Relaxed structures from a DFT study of the aqueous equilibrium [SiO2(OH)2]²⁻ + C4H6O5 ⇌ [Si(C4H3O5)(OH)3]²⁻ + H2O; ligand, in any protonation state: L-malate

They can include metastable forms and fragments. Learned potentials proposed many of the starting structures.

A dissolved species (4 C, 6 H, 8 O and 1 Si atoms, charge -2, singlet), relaxed in B3LYP-D4 in a continuum of water:
19
pbc="F F F"
Si 0.749 0.839 -1.492
O 0.01 -0.583 -1.144
C -0.601 -1.145 0.012
C 0.334 -1.168 1.242
C 0.495 0.161 1.996
O -0.392 0.474 2.827
O 1.522 0.874 1.75
C -1.979 -0.518 0.345
O -2.765 -1.243 1
O -2.23 0.663 -0.038
H -0.802 -2.194 -0.245
H -0.083 -1.9 1.948
H 1.314 -1.537 0.906
O -0.277 2.043 -1.084
O 1.116 0.84 -3.089
O 2.202 0.979 -0.768
H 2.106 0.921 0.231
H -1.103 1.636 -0.675
H 0.385 0.858 -3.724

A dissolved species (4 C, 6 H, 8 O and 1 Si atoms, charge -2, singlet), relaxed in B3LYP-D4 in a continuum of water:
19
pbc="F F F"
Si 0.31 1.208 -1.484
O -0.661 0.005 -0.95
C -1.08 -0.417 0.345
C -0.409 -1.732 0.739
C 1.067 -1.706 1.154
O 1.692 -0.6 1.197
O 1.581 -2.813 1.457
C -0.969 0.683 1.426
O -0.603 1.833 1.063
O -1.3 0.351 2.592
H -2.16 -0.625 0.264
H -0.513 -2.443 -0.097
H -0.965 -2.176 1.578
O 1.761 1.162 -0.738
O 0.516 0.953 -3.099
O -0.381 2.7 -1.513
H 1.773 0.527 0.037
H 1.029 0.175 -3.36
H -0.688 2.914 -0.613

A dissolved species (4 C, 6 H, 8 O and 1 Si atoms, charge -2, singlet), relaxed in B3LYP-D4 in a continuum of water:
19
pbc="F F F"
Si 0.548 0.944 -1.611
O -0.745 0.164 -0.979
C -1.119 -0.33 0.302
C -0.398 -1.639 0.683
C 0.92 -1.517 1.456
O 1.737 -0.599 1.121
O 1.139 -2.345 2.374
C -1.078 0.722 1.439
O -0.793 1.926 1.175
O -1.384 0.291 2.578
H -2.187 -0.584 0.207
H -0.192 -2.19 -0.249
H -1.081 -2.264 1.272
O 1.927 0.112 -1.372
O 0.388 1.009 -3.24
O 0.579 2.459 -0.99
H 1.961 -0.213 -0.42
H -0.272 1.616 -3.607
H 0.052 2.439 -0.137

A dissolved species (4 C, 6 H, 8 O and 1 Si atoms, charge -2, singlet), relaxed in B3LYP-D4 in a continuum of water:
19
pbc="F F F"
Si -1.086 1.515 -0.509
O -0.598 0.36 0.559
C -0.021 -0.86 0.052
C 1.249 -1.155 0.82
C 2.353 -0.101 0.636
O 3.266 -0.077 1.501
O 2.323 0.658 -0.384
C -1.106 -1.967 0.042
O -2.222 -1.634 -0.466
O -0.825 -3.106 0.48
H 0.249 -0.728 -1.011
H 1.037 -1.269 1.894
H 1.669 -2.113 0.475
O -1.77 2.769 0.288
O 0.227 2.004 -1.349
O -2.246 0.854 -1.45
H 1.055 1.518 -1.064
H -2.367 -0.108 -1.189
H -1.187 3.439 0.675

A dissolved species with 12 outer waters (4 C, 30 H, 20 O and 1 Si atoms, charge -2, singlet), relaxed in B3LYP-D4 in a continuum of water:
55
pbc="F F F"
Si -0.58 0.677 -0.819
O -1.209 -0.883 -0.722
C -1.863 -1.323 0.452
C -1.286 -2.651 0.951
C 0.207 -2.555 1.262
O 0.56 -1.774 2.187
O 1.007 -3.258 0.574
C -1.767 -0.185 1.464
O -1.113 0.816 1.004
O -2.301 -0.208 2.585
H -2.937 -1.474 0.241
H -1.47 -3.42 0.19
H -1.821 -2.939 1.869
O 0.975 1.035 -0.348
O -0.154 0.397 -2.476
O -1.55 1.993 -1.164
H 1.208 0.969 0.606
H -0.005 1.22 -2.976
H -1.938 2.485 -0.401
O 1.992 0.523 2.152
H 2.857 0.372 1.698
H 1.547 -0.359 2.189
O 0.556 -3.646 -2.132
H 1.033 -2.855 -2.453
H 0.633 -3.574 -1.153
O -4.005 -2.223 3.397
H -3.387 -1.519 3.091
H -4.671 -1.752 3.919
O -2.724 3.428 0.882
H -2.446 3.141 1.788
H -2.541 4.378 0.85
O 4.247 0.048 0.619
H 3.956 -0.841 0.293
H 4.053 0.616 -0.159
O -1.957 2.508 3.399
H -0.977 2.6 3.343
H -2.113 1.554 3.225
O 3.245 1.263 -1.766
H 3.18 0.446 -2.293
H 2.381 1.261 -1.281
O 3.292 -2.254 -0.52
H 2.511 -2.61 -0.03
H 2.908 -1.898 -1.347
O -1.84 -1.154 -3.978
H -1.241 -0.588 -3.432
H -1.792 -0.772 -4.867
O 1.977 -1.235 -2.852
H 2.16 -1.282 -3.802
H 1.2 -0.621 -2.754
O 0.815 2.799 3.162
H 1.247 1.992 2.794
H 0.955 3.481 2.487
O -0.421 3.174 -3.356
H -0.906 2.944 -2.528
H 0.313 3.736 -3.066
